Relaxed structures from a DFT study of interstitial H in amorphous Ga-Zn oxide (Ga:Zn = 5:1)

They can include metastable forms and reference structures, such as a clean host or a free molecule. Learned potentials proposed many of the starting structures, and made any amorphous part.

A periodic cell (Ga60HO102Zn12, charge +1), relaxed in HSE06:
175
Lattice="12.803 0 0 0 12.803 0 0 0 12.803" pbc="T T T"
O 0.428 2.081 0.101
Zn 11.817 10.639 0.114
Ga 9.56 3.138 0.275
Ga 3.902 7.217 0.348
Ga 2.446 9.983 0.28
O 10.093 1.415 0.422
O 7.656 6.359 0.449
O 5.367 0.212 0.595
O 9.048 11.733 0.671
Ga 2.158 2.183 0.779
O 11.056 4.193 0.792
Ga 6.865 7.985 0.841
O 5.52 4.228 0.947
O 10.462 9.293 0.894
O 12.789 7.351 1.037
Ga 7.18 12.457 0.966
Ga 5.861 2.095 1.137
O 11.929 12.248 1.315
O 2.303 0.368 1.394
O 1.058 10.499 1.413
O 3.866 10.525 1.42
Ga 7.089 4.978 1.492
O 8.33 3.607 1.567
Zn 1.152 5.823 1.583
O 5.16 8.021 1.577
Ga 3.986 12.364 1.596
Ga 8.73 10.109 1.715
O 3.091 6.124 1.818
Ga 10.186 12.689 1.819
O 7.34 1.281 2.013
Ga 11.427 8.101 1.983
O 4.396 2.274 2.204
O 1.945 3.373 2.179
Zn 3.873 4.209 2.206
Ga 0.761 12.385 2.223
O 7.998 8.511 2.318
O 7.009 11.159 2.28
Ga 10.999 4.975 2.474
O 10.284 6.736 2.657
Ga 4.443 9.235 2.814
Ga 8.652 2.374 2.999
O 12.717 5.282 2.983
O 9.824 10.987 2.983
O 7.26 5.778 3.119
Ga 1.172 9.597 3.07
O 9.988 1.048 3.209
O 0.125 1.152 3.185
Ga 8.603 7.107 3.316
O 2.707 8.618 3.261
O 4.581 12.619 3.323
O 12.4 8.73 3.445
O 10.08 3.861 3.534
Ga 3.367 6.671 3.609
Ga 1.271 2.542 3.676
O 1.184 11.368 3.786
Ga 6.133 11.669 3.844
Ga 4.367 1.539 3.885
O 4.435 5.047 3.908
O 4.862 7.68 4.181
O 5.162 10.143 4.287
Ga 11.399 0.956 4.469
Ga 6.223 6.468 4.501
O 2.826 2.216 4.625
O 8.198 2.711 4.772
Ga 0.353 5.238 4.755
O 1.978 6.158 4.765
Ga 9.8 10.767 4.773
O 5.446 2.51 4.997
O 7.856 7.37 4.957
O 6.677 0.043 5.115
O 0.522 3.461 5.092
Ga 9.776 3.577 5.328
Zn 12.133 8.056 5.319
Ga 1.397 12.24 5.379
O 10.787 12.161 5.401
Ga 4.772 4.172 5.53
O 8.147 10.585 5.548
O 10.557 9.192 5.556
O 0.076 0.689 5.699
O 10.967 2.255 5.738
O 12.019 6.142 5.844
Ga 4.611 9.12 5.82
O 3.007 0.072 5.856
Ga 6.999 1.838 5.88
O 5.843 5.585 6.061
O 1.02 8.45 6.236
Zn 7.938 8.765 6.233
Ga 2.182 7.027 6.374
Ga 3.033 1.996 6.548
H 10.254 9.057 6.47
Ga 12.664 2.436 6.627
O 9.647 4.828 6.608
O 3.889 7.546 6.582
O 3.319 10.246 6.619
Ga 7.35 11.894 6.65
O 0.631 11.265 6.787
O 3.569 3.812 6.857
O 6.071 8.673 6.995
Ga 11.776 12.165 6.96
O 8.069 0.749 7.078
O 5.6 11.337 7.214
Ga 3.946 12.088 7.212
O 6.62 3.105 7.306
Ga 1.659 9.83 7.256
O 1.482 1.863 7.539
Ga 11.283 5.361 7.465
Ga 5.513 6.804 7.482
O 4.396 1.211 7.601
O 12.31 3.821 7.821
Zn 8.047 4.438 7.762
O 1.714 6.166 7.892
O 9.11 8.613 7.938
O 7.218 6.181 8.186
O 12.059 0.691 8.288
O 7.772 11.029 8.322
O 10.851 11.127 8.272
Zn 3.159 4.862 8.456
O 11.824 7.087 8.503
Ga 6.148 10.097 8.535
Ga 5.521 2.316 8.557
O 2.788 11.982 8.721
Ga 1.218 0.387 8.795
Ga 8.394 1.221 8.825
O 9.035 2.921 8.813
Ga 9.336 10.257 8.814
O 4.463 6.319 8.938
Ga 0.791 7.327 8.935
Ga 7.994 7.573 8.998
O 1.364 9.135 8.963
O 10.316 5.237 9.185
Zn 0.461 3.181 9.418
O 6.676 1.218 9.521
O 6.607 8.6 9.579
Ga 11.316 12.362 9.671
O 0.342 11.824 9.778
O 9.508 0.241 9.907
O 4.571 3.195 9.909
O 2.085 4.151 9.937
Ga 10.135 3.63 10.046
Ga 10.726 6.806 9.987
O 5.262 10.719 10.099
O 1.5 1.566 10.175
Ga 3.767 11.724 10.298
Ga 1.098 10.322 10.378
O 8.915 7.166 10.536
Ga 3.13 2.213 10.595
Ga 5.129 6.519 10.604
O 1.079 6.865 10.702
O 9.348 10.264 10.663
O 4.23 0.592 10.833
O 11.778 3.238 10.801
O 6.267 5.138 10.984
Ga 6.05 0.799 11.209
Ga 2.051 5.367 11.266
Zn 6.26 9.498 11.3
O 2.589 10.829 11.41
O 9.102 3.975 11.542
Zn 8.063 5.612 11.471
O 11.233 7.524 11.532
Ga 9.151 11.982 11.467
O 11.135 12.101 11.561
Ga 5.138 3.889 11.784
O 3.777 5.72 11.823
O 0.177 9.599 11.757
O 5.295 7.822 11.885
Zn 9.542 8.701 11.881
O 7.355 12.467 11.863
O 6.224 2.385 12.148
Ga 0.212 7.78 12.087
O 3.343 2.874 12.328
Zn 11.86 0.825 12.537
Ga 12.45 3.688 12.477
O 0.944 4.936 12.641
O 7.661 9.334 12.679
O 2.421 8.21 12.769

A periodic cell (Ga60HO102Zn12, charge +1), relaxed in r2SCAN:
175
Lattice="12.803 0 0 0 12.803 0 0 0 12.803" pbc="T T T"
O 0.403 2.107 0.086
O 2.4 8.172 0.116
O 7.658 9.299 0.059
Zn 11.829 10.628 0.089
Ga 9.537 3.136 0.252
Ga 2.41 9.966 0.25
O 10.118 1.428 0.417
Ga 3.933 7.235 0.405
O 5.351 0.261 0.572
O 7.623 6.331 0.581
O 9.032 11.767 0.623
O 10.985 4.272 0.736
Ga 2.143 2.19 0.77
O 12.625 7.274 0.892
O 10.471 9.291 0.851
Ga 7.159 12.492 0.951
O 5.534 4.26 1.07
Ga 5.856 2.159 1.175
Ga 7.015 7.947 1.165
O 11.952 12.251 1.266
O 2.295 0.37 1.373
O 3.869 10.536 1.392
O 1.082 10.509 1.451
O 8.331 3.605 1.571
Zn 1.155 5.961 1.57
Ga 3.991 12.382 1.588
Ga 7.105 5.005 1.721
O 5.223 8.018 1.65
Ga 8.724 10.136 1.667
Ga 10.204 12.689 1.789
O 3.099 6.139 1.855
O 7.327 1.288 2.026
Ga 11.431 8.119 1.981
O 4.366 2.268 2.227
O 1.925 3.349 2.192
Zn 3.821 4.204 2.244
Ga 0.771 12.362 2.219
O 7.001 11.175 2.251
Ga 10.943 5.032 2.447
O 8.11 8.592 2.566
O 10.308 6.789 2.738
Ga 4.466 9.305 2.778
O 12.703 5.274 2.897
O 9.861 11.055 2.87
Ga 8.672 2.353 2.973
Ga 1.235 9.599 3.1
O 9.982 1.007 3.223
O 0.107 1.105 3.198
O 7.395 5.794 3.304
O 2.781 8.639 3.342
O 4.607 12.607 3.317
O 12.499 8.674 3.402
O 10.16 3.786 3.494
Ga 3.4 6.69 3.647
Ga 1.249 2.506 3.675
Ga 8.995 7.564 3.844
O 1.219 11.366 3.814
Ga 4.367 1.519 3.907
O 4.403 5.051 3.925
Ga 6.193 11.656 3.854
O 4.92 7.668 4.263
O 5.169 10.155 4.285
Ga 11.37 0.854 4.488
O 2.81 2.207 4.643
Ga 6.325 6.498 4.563
Ga 9.777 10.621 4.623
O 8.197 2.684 4.749
Ga 0.303 5.221 4.669
O 1.936 6.131 4.714
O 10.147 8.8 4.878
O 5.441 2.529 5.01
O 0.46 3.439 5.075
O 6.585 0.077 5.161
Ga 9.795 3.532 5.268
O 7.842 7.384 5.259
Zn 11.956 8.052 5.261
O 8.017 10.661 5.264
O 10.808 11.959 5.384
Ga 1.425 12.229 5.406
Ga 4.736 4.187 5.509
O 0.046 0.635 5.715
Ga 4.542 9.055 5.746
O 10.905 2.159 5.788
O 11.938 6.099 5.755
O 3.036 0.07 5.887
Ga 6.997 1.826 5.873
O 5.889 5.54 6.121
O 0.916 8.424 6.188
Ga 2.065 6.966 6.342
Zn 7.817 8.978 6.272
O 9.579 4.79 6.538
Ga 3.054 1.992 6.565
Ga 12.656 2.399 6.603
O 3.784 7.499 6.555
O 3.34 10.235 6.614
Ga 7.369 11.855 6.589
O 0.674 11.247 6.824
O 3.587 3.807 6.877
O 5.941 8.708 7.034
Ga 11.776 12.061 6.965
O 8.108 0.673 7.093
Zn 7.744 4.802 7.212
Ga 1.664 9.759 7.216
Ga 3.993 12.087 7.236
O 6.767 3.087 7.322
Ga 11.249 5.368 7.418
O 5.688 11.429 7.387
O 1.471 1.857 7.533
Ga 5.394 6.862 7.501
O 4.456 1.237 7.597
O 12.166 3.743 7.829
O 1.716 6.062 7.867
O 7.931 10.461 7.915
H 10.24 2.545 8.089
O 7.094 6.285 8.211
O 12.022 0.627 8.279
O 10.922 10.989 8.312
O 11.931 6.959 8.378
Ga 5.548 2.39 8.548
Zn 3.204 4.822 8.504
O 9.467 8.259 8.548
Ga 6.141 10.026 8.566
O 2.837 11.985 8.741
Ga 1.235 0.37 8.804
Ga 8.413 1.146 8.83
O 9.566 2.639 8.784
Ga 0.837 7.243 8.937
O 1.391 9.078 8.941
Ga 9.446 10.089 8.907
O 4.374 6.372 8.975
O 10.128 5.373 9.077
Ga 7.918 7.472 9.258
Zn 0.454 3.205 9.406
O 6.766 1.395 9.573
Ga 10.567 7.097 9.67
O 6.55 8.574 9.682
Ga 11.335 12.293 9.67
O 9.447 0.033 9.821
O 4.537 3.271 9.832
O 0.382 11.806 9.796
O 2.067 4.152 9.966
Ga 10.192 3.862 10.075
O 1.486 1.581 10.166
O 5.394 10.778 10.155
Ga 1.185 10.301 10.343
Ga 3.856 11.749 10.309
Ga 3.122 2.274 10.562
Ga 5.093 6.58 10.623
O 1.12 6.868 10.72
O 9.183 10.236 10.725
O 4.258 0.659 10.776
O 11.825 3.449 10.797
O 8.804 7.061 10.81
O 6.219 5.183 11.013
Ga 6.046 0.902 11.235
O 11.243 7.828 11.177
Ga 2.057 5.361 11.314
Zn 6.261 9.474 11.438
O 2.68 10.801 11.381
O 9.003 3.859 11.464
Ga 9.115 11.962 11.478
O 11.124 12.087 11.543
Zn 7.989 5.528 11.638
O 0.339 9.647 11.826
O 7.341 12.548 11.85
Ga 5.077 4 11.898
O 3.791 5.679 11.881
O 5.135 7.905 11.868
Zn 9.501 8.644 11.91
Ga 0.112 7.807 11.983
O 6.186 2.483 12.177
O 3.337 2.893 12.324
Zn 11.882 0.814 12.513
Ga 12.449 3.747 12.522
O 0.996 4.928 12.712

A periodic cell (Ga60HO102Zn12, charge +1), relaxed in HSE06:
175
Lattice="12.803 0 0 0 12.803 0 0 0 12.803" pbc="T T T"
O 0.403 2.111 0.082
O 2.417 8.188 0.117
O 7.656 9.29 0.059
Zn 11.819 10.636 0.081
Ga 9.539 3.143 0.263
Ga 2.423 9.974 0.257
O 10.115 1.436 0.425
Ga 3.935 7.239 0.405
O 5.356 0.254 0.588
O 7.604 6.323 0.585
O 9.033 11.77 0.622
O 10.991 4.268 0.749
Ga 2.137 2.186 0.767
O 12.627 7.282 0.882
O 10.475 9.293 0.855
Ga 7.162 12.493 0.954
O 5.531 4.242 1.064
Ga 5.856 2.145 1.175
Ga 7.021 7.944 1.17
O 11.953 12.254 1.27
O 2.298 0.373 1.378
O 1.094 10.518 1.449
O 3.871 10.545 1.401
O 8.329 3.599 1.576
Zn 1.153 5.964 1.562
O 5.227 8.034 1.639
Ga 3.992 12.388 1.599
Ga 7.095 4.991 1.717
Ga 8.727 10.139 1.663
Ga 10.203 12.689 1.79
O 3.102 6.148 1.856
O 7.334 1.289 2.02
Ga 11.439 8.121 1.976
O 4.38 2.261 2.235
O 1.934 3.333 2.194
Zn 3.823 4.198 2.246
Ga 0.774 12.363 2.22
O 7.007 11.183 2.256
Ga 10.947 5.036 2.456
O 8.123 8.592 2.557
O 10.316 6.796 2.738
Ga 4.463 9.301 2.777
O 12.705 5.279 2.902
O 9.851 11.063 2.87
Ga 8.675 2.349 2.975
Ga 1.241 9.607 3.094
O 9.997 1.016 3.216
O 0.118 1.101 3.208
O 7.354 5.768 3.299
O 2.783 8.647 3.342
O 4.603 12.61 3.328
O 12.51 8.677 3.39
O 10.15 3.801 3.498
Ga 3.401 6.684 3.648
Ga 1.261 2.5 3.679
Ga 9.022 7.598 3.843
O 1.218 11.369 3.811
Ga 6.181 11.659 3.849
Ga 4.373 1.523 3.911
O 4.365 5.035 3.937
O 4.918 7.661 4.256
O 5.174 10.148 4.281
Ga 11.377 0.858 4.489
O 2.813 2.188 4.649
Ga 6.332 6.507 4.561
Ga 9.784 10.635 4.622
Ga 0.313 5.224 4.67
O 1.93 6.154 4.717
O 8.208 2.668 4.752
O 10.164 8.817 4.864
O 5.444 2.527 5.016
O 0.477 3.444 5.068
O 6.6 0.069 5.155
O 7.854 7.39 5.233
Ga 9.797 3.529 5.267
Zn 11.971 8.052 5.255
O 8.041 10.661 5.287
O 10.816 11.967 5.383
Ga 1.419 12.23 5.404
Ga 4.74 4.186 5.512
O 0.047 0.635 5.717
Ga 4.541 9.06 5.747
O 10.922 2.169 5.776
O 11.944 6.095 5.755
O 3.027 0.061 5.896
Ga 7.001 1.822 5.872
O 5.885 5.547 6.111
O 0.919 8.431 6.202
Ga 2.071 6.984 6.341
Zn 7.801 8.978 6.26
O 9.585 4.776 6.543
O 3.791 7.506 6.549
Ga 3.055 1.985 6.569
Ga 12.668 2.406 6.593
O 3.338 10.231 6.621
Ga 7.367 11.854 6.592
O 0.668 11.243 6.814
O 3.595 3.797 6.877
O 5.942 8.711 7.027
Ga 11.779 12.064 6.965
O 8.095 0.673 7.099
Zn 7.745 4.798 7.218
Ga 1.662 9.768 7.223
Ga 3.988 12.084 7.239
O 6.764 3.082 7.323
Ga 11.255 5.362 7.417
O 5.683 11.427 7.38
O 1.47 1.85 7.527
Ga 5.397 6.866 7.496
O 4.456 1.231 7.593
O 12.178 3.744 7.822
O 1.721 6.089 7.866
O 7.924 10.478 7.931
H 10.237 2.551 8.107
O 7.099 6.298 8.194
O 12.027 0.617 8.283
O 10.913 10.996 8.309
O 11.928 6.955 8.382
Ga 5.546 2.381 8.545
Zn 3.189 4.827 8.492
O 9.465 8.268 8.554
Ga 6.142 10.038 8.566
O 2.836 11.992 8.744
Ga 1.23 0.37 8.804
Ga 8.412 1.144 8.832
O 9.569 2.633 8.803
Ga 0.829 7.253 8.937
O 1.384 9.086 8.944
Ga 9.441 10.096 8.907
O 4.387 6.361 8.966
O 10.142 5.366 9.08
Ga 7.913 7.48 9.25
Zn 0.455 3.209 9.413
O 6.766 1.392 9.571
Ga 10.557 7.094 9.661
O 6.559 8.589 9.669
Ga 11.333 12.287 9.667
O 9.446 0.032 9.82
O 4.536 3.247 9.835
O 0.381 11.803 9.793
O 2.065 4.166 9.962
Ga 10.191 3.865 10.087
O 1.497 1.585 10.156
O 5.378 10.768 10.15
Ga 1.177 10.301 10.35
Ga 3.848 11.741 10.31
Ga 3.132 2.254 10.566
Ga 5.069 6.547 10.627
O 1.108 6.875 10.719
O 9.195 10.243 10.725
O 4.263 0.641 10.787
O 11.823 3.455 10.804
O 8.79 7.053 10.796
O 6.201 5.164 11.019
Ga 6.051 0.897 11.23
O 11.222 7.809 11.177
Ga 2.046 5.367 11.309
Zn 6.246 9.451 11.431
O 2.67 10.801 11.383
O 9.013 3.87 11.479
Ga 9.115 11.964 11.476
O 11.12 12.099 11.538
Zn 7.973 5.529 11.636
O 0.316 9.642 11.816
Ga 5.069 3.981 11.905
O 3.776 5.676 11.881
O 5.133 7.88 11.857
Zn 9.49 8.642 11.903
O 7.344 12.551 11.855
Ga 0.086 7.808 11.972
O 6.176 2.468 12.18
O 3.333 2.881 12.322
Zn 11.871 0.821 12.527
Ga 12.447 3.748 12.526
O 0.991 4.928 12.706

A periodic cell (Ga60HO102Zn12, charge +1), relaxed in r2SCAN:
175
Lattice="12.803 0 0 0 12.803 0 0 0 12.803" pbc="T T T"
O 2.435 8.163 0.031
O 0.418 2.076 0.079
Zn 11.8 10.611 0.092
Ga 9.566 3.098 0.236
Ga 2.394 9.947 0.262
O 10.094 1.373 0.406
Ga 3.918 7.192 0.391
O 7.666 6.335 0.526
O 5.344 0.202 0.605
O 9.031 11.728 0.68
Ga 2.147 2.171 0.778
O 11.049 4.182 0.752
Ga 6.833 7.956 0.836
O 12.642 7.286 0.901
O 10.437 9.264 0.853
O 5.479 4.232 0.978
Ga 7.164 12.456 0.979
Ga 5.83 2.077 1.152
O 11.931 12.214 1.309
O 2.29 0.348 1.398
O 3.854 10.495 1.421
O 8.341 3.572 1.538
Ga 7.076 4.925 1.51
Zn 1.133 5.898 1.537
O 1.065 10.481 1.464
Ga 3.973 12.335 1.61
O 5.156 7.961 1.652
Ga 8.688 10.077 1.691
O 3.067 6.097 1.844
Ga 10.189 12.641 1.829
O 7.313 1.266 2.043
Ga 11.391 8.084 1.967
O 4.374 2.257 2.233
O 1.931 3.345 2.192
Zn 3.838 4.187 2.236
Ga 0.76 12.345 2.235
O 7.005 11.15 2.293
Ga 10.998 4.951 2.439
O 7.965 8.487 2.356
O 10.265 6.705 2.649
Ga 4.445 9.251 2.811
O 12.72 5.298 2.926
O 9.861 10.918 2.947
Ga 8.657 2.351 2.985
Ga 1.17 9.575 3.111
O 9.967 0.99 3.224
O 0.109 1.115 3.185
O 7.278 5.662 3.163
Ga 8.573 7.043 3.297
O 2.717 8.61 3.317
O 4.577 12.582 3.344
O 12.395 8.676 3.43
O 10.122 3.797 3.503
Ga 3.353 6.674 3.617
Ga 1.261 2.502 3.682
O 1.172 11.343 3.826
Ga 4.366 1.506 3.912
O 4.487 5.056 3.916
Ga 6.165 11.667 3.873
O 4.851 7.662 4.241
O 5.212 10.11 4.304
Ga 11.391 0.921 4.477
Ga 6.162 6.354 4.477
O 2.825 2.221 4.642
Ga 0.343 5.203 4.698
Ga 9.817 10.728 4.737
O 8.201 2.703 4.76
O 1.989 6.089 4.759
O 5.445 2.504 5.006
O 7.811 7.296 4.952
O 0.48 3.429 5.078
O 6.632 0.071 5.16
Ga 9.787 3.562 5.305
Zn 12.114 8.024 5.322
O 8.066 10.672 5.345
O 10.781 12.11 5.415
Ga 1.405 12.221 5.409
Ga 4.76 4.148 5.553
O 10.483 9.128 5.552
O 0.069 0.663 5.715
O 10.936 2.208 5.755
O 12.008 6.115 5.767
Zn 7.551 8.923 5.761
Ga 4.528 9.049 5.787
O 3.017 0.069 5.872
Ga 7.011 1.845 5.891
O 5.835 5.55 6.098
O 1.04 8.42 6.187
Ga 2.155 6.949 6.378
O 9.651 4.849 6.544
H 10.155 8.964 6.453
Ga 3.027 1.994 6.566
Ga 12.631 2.415 6.643
O 3.85 7.509 6.632
O 3.33 10.242 6.614
Ga 7.378 11.905 6.657
O 0.638 11.235 6.812
O 3.56 3.806 6.881
O 6.034 8.677 6.962
Ga 11.779 12.134 6.977
O 8.111 0.738 7.104
Ga 1.667 9.784 7.246
Ga 3.97 12.092 7.228
O 6.652 3.111 7.309
O 5.645 11.386 7.284
Ga 11.287 5.382 7.424
Ga 5.51 6.789 7.495
O 4.402 1.218 7.619
O 1.471 1.871 7.552
Zn 8.083 4.479 7.735
O 12.271 3.818 7.822
O 1.755 6.086 7.911
O 7.887 10.722 8.098
O 7.222 6.196 8.18
O 12.061 0.686 8.287
O 11.938 7.055 8.328
O 10.881 11.104 8.317
Zn 3.234 4.836 8.512
O 9.496 8.365 8.49
Ga 6.164 10.052 8.507
Ga 5.538 2.332 8.56
O 2.808 11.97 8.734
Ga 1.232 0.386 8.81
Ga 8.451 1.306 8.834
O 9.11 2.993 8.764
Ga 0.834 7.273 8.932
Ga 9.419 10.184 8.914
O 4.481 6.332 8.981
O 1.386 9.106 8.964
O 10.213 5.417 9.105
Ga 7.949 7.513 9.141
Zn 0.481 3.212 9.394
O 6.722 1.261 9.524
Ga 10.584 7.158 9.641
O 6.537 8.564 9.593
Ga 11.329 12.38 9.688
O 0.362 11.827 9.804
O 9.521 0.267 9.912
O 4.574 3.228 9.893
Ga 10.167 3.805 9.997
O 2.108 4.142 9.968
O 5.355 10.768 10.095
O 1.492 1.575 10.186
Ga 3.824 11.738 10.301
Ga 1.157 10.326 10.364
Ga 3.123 2.246 10.586
Ga 5.18 6.547 10.636
O 11.803 3.363 10.747
O 1.083 6.857 10.71
O 8.796 7.142 10.735
O 9.216 10.326 10.73
O 4.249 0.626 10.81
O 6.279 5.133 11.019
Ga 6.062 0.842 11.202
O 11.236 7.87 11.17
Ga 2.068 5.377 11.289
Zn 6.295 9.546 11.318
O 2.664 10.806 11.398
O 9.093 3.928 11.504
Ga 9.147 12.047 11.5
Zn 8.076 5.56 11.557
O 11.139 12.079 11.569
Ga 5.115 3.914 11.818
O 3.803 5.723 11.842
Zn 9.487 8.704 11.867
O 0.34 9.648 11.852
O 7.351 12.517 11.881
Ga 0.098 7.807 11.978
O 5.357 7.829 11.956
O 6.217 2.409 12.171
O 3.347 2.87 12.338
Ga 12.459 3.7 12.447
Zn 11.88 0.795 12.552
O 0.989 4.903 12.665
O 7.625 9.368 12.75

A periodic cell (Ga60HO102Zn12, charge +1), relaxed in HSE06:
175
Lattice="12.803 0 0 0 12.803 0 0 0 12.803" pbc="T T T"
O 2.439 8.178 0.039
O 0.418 2.082 0.073
Zn 11.788 10.621 0.084
Ga 9.564 3.106 0.247
Ga 2.404 9.955 0.269
O 10.089 1.384 0.417
Ga 3.914 7.2 0.386
O 7.642 6.33 0.527
O 5.352 0.195 0.621
O 9.034 11.728 0.682
Ga 2.141 2.168 0.774
O 11.051 4.177 0.762
Ga 6.837 7.959 0.844
O 12.633 7.288 0.891
O 10.436 9.266 0.858
O 5.484 4.218 0.975
Ga 7.171 12.454 0.983
Ga 5.838 2.064 1.157
O 11.933 12.218 1.312
O 2.294 0.352 1.401
O 3.852 10.506 1.429
O 8.336 3.57 1.547
Ga 7.071 4.919 1.514
Zn 1.13 5.907 1.528
O 1.073 10.49 1.462
O 5.154 7.982 1.634
Ga 3.975 12.342 1.619
Ga 8.697 10.081 1.692
O 3.069 6.105 1.846
Ga 10.191 12.64 1.831
O 7.326 1.264 2.037
Ga 11.39 8.082 1.963
O 4.396 2.255 2.244
O 1.946 3.328 2.194
Zn 3.846 4.186 2.235
Ga 0.764 12.346 2.234
O 7.978 8.486 2.344
O 7.015 11.155 2.3
Ga 11.002 4.953 2.443
O 10.263 6.704 2.644
Ga 4.436 9.249 2.809
O 12.722 5.3 2.928
Ga 8.663 2.344 2.987
O 9.857 10.927 2.952
Ga 1.171 9.582 3.104
O 9.984 0.996 3.219
O 0.123 1.11 3.195
O 7.266 5.675 3.155
Ga 8.571 7.041 3.287
O 2.714 8.617 3.316
O 12.402 8.675 3.417
O 4.58 12.587 3.351
O 10.113 3.809 3.504
Ga 3.356 6.672 3.617
Ga 1.276 2.494 3.684
O 1.171 11.345 3.824
Ga 4.376 1.509 3.917
O 4.477 5.052 3.922
Ga 6.158 11.665 3.871
O 4.851 7.659 4.225
O 5.204 10.107 4.3
Ga 11.4 0.923 4.478
Ga 6.163 6.362 4.478
O 2.831 2.201 4.648
Ga 0.353 5.208 4.696
Ga 9.822 10.74 4.74
O 8.212 2.688 4.761
O 1.989 6.106 4.761
O 7.812 7.302 4.935
O 5.451 2.502 5.014
O 0.5 3.435 5.069
O 6.643 0.062 5.156
Ga 9.791 3.558 5.301
Zn 12.12 8.026 5.317
O 8.085 10.665 5.366
O 10.788 12.118 5.418
Ga 1.402 12.222 5.408
Ga 4.764 4.146 5.554
O 10.496 9.143 5.551
O 0.071 0.663 5.716
O 10.958 2.221 5.74
O 12.016 6.113 5.765
Zn 7.565 8.915 5.778
Ga 4.532 9.058 5.791
O 3.011 0.058 5.881
Ga 7.016 1.84 5.892
O 5.83 5.555 6.092
O 1.04 8.43 6.195
Ga 2.161 6.97 6.374
O 9.662 4.833 6.547
H 10.18 8.988 6.453
Ga 3.031 1.986 6.57
Ga 12.65 2.425 6.629
O 3.86 7.512 6.615
O 3.332 10.237 6.63
Ga 7.377 11.902 6.657
O 0.636 11.235 6.806
O 3.567 3.796 6.879
O 6.034 8.679 6.958
Ga 11.783 12.137 6.979
O 8.1 0.735 7.111
Ga 3.967 12.089 7.234
O 6.656 3.1 7.313
Ga 1.665 9.793 7.252
O 5.643 11.386 7.285
Ga 11.294 5.375 7.422
O 1.471 1.86 7.543
Ga 5.514 6.792 7.491
O 4.402 1.214 7.618
Zn 8.087 4.477 7.737
O 12.287 3.82 7.811
O 1.76 6.117 7.907
O 7.885 10.73 8.103
O 7.223 6.202 8.171
O 12.065 0.674 8.293
O 11.935 7.048 8.331
O 10.877 11.106 8.314
Zn 3.216 4.844 8.496
O 9.492 8.369 8.492
Ga 6.165 10.063 8.511
Ga 5.539 2.324 8.559
O 2.807 11.977 8.739
Ga 1.227 0.385 8.812
Ga 8.448 1.305 8.836
O 9.102 2.991 8.79
Ga 0.826 7.283 8.933
Ga 9.416 10.187 8.912
O 4.487 6.325 8.972
O 1.376 9.114 8.965
O 10.224 5.41 9.103
Ga 7.944 7.518 9.134
Zn 0.481 3.216 9.399
O 6.721 1.259 9.527
Ga 10.574 7.153 9.632
O 6.543 8.576 9.577
Ga 11.326 12.373 9.685
O 0.361 11.825 9.806
O 9.517 0.258 9.905
O 4.575 3.202 9.902
Ga 10.162 3.811 10.01
O 2.106 4.157 9.962
O 5.339 10.757 10.093
O 1.504 1.581 10.173
Ga 3.816 11.728 10.304
Ga 1.148 10.325 10.371
Ga 3.134 2.224 10.592
Ga 5.148 6.518 10.641
O 1.071 6.867 10.711
O 8.785 7.132 10.72
O 9.23 10.33 10.727
O 4.255 0.606 10.823
O 11.8 3.373 10.752
O 6.257 5.12 11.026
Ga 6.068 0.834 11.201
O 11.214 7.856 11.166
Ga 2.054 5.384 11.284
Zn 6.268 9.515 11.312
O 2.653 10.802 11.4
O 9.1 3.942 11.52
Ga 9.145 12.045 11.494
Zn 8.055 5.562 11.556
O 11.133 12.093 11.565
Ga 5.115 3.889 11.821
O 3.781 5.729 11.845
O 0.316 9.644 11.843
O 5.339 7.813 11.938
Zn 9.471 8.701 11.859
O 7.357 12.52 11.888
Ga 0.07 7.81 11.969
O 6.213 2.393 12.178
O 3.347 2.857 12.337
Ga 12.455 3.703 12.449
Zn 11.867 0.804 12.567
O 0.981 4.906 12.66
O 7.617 9.358 12.742
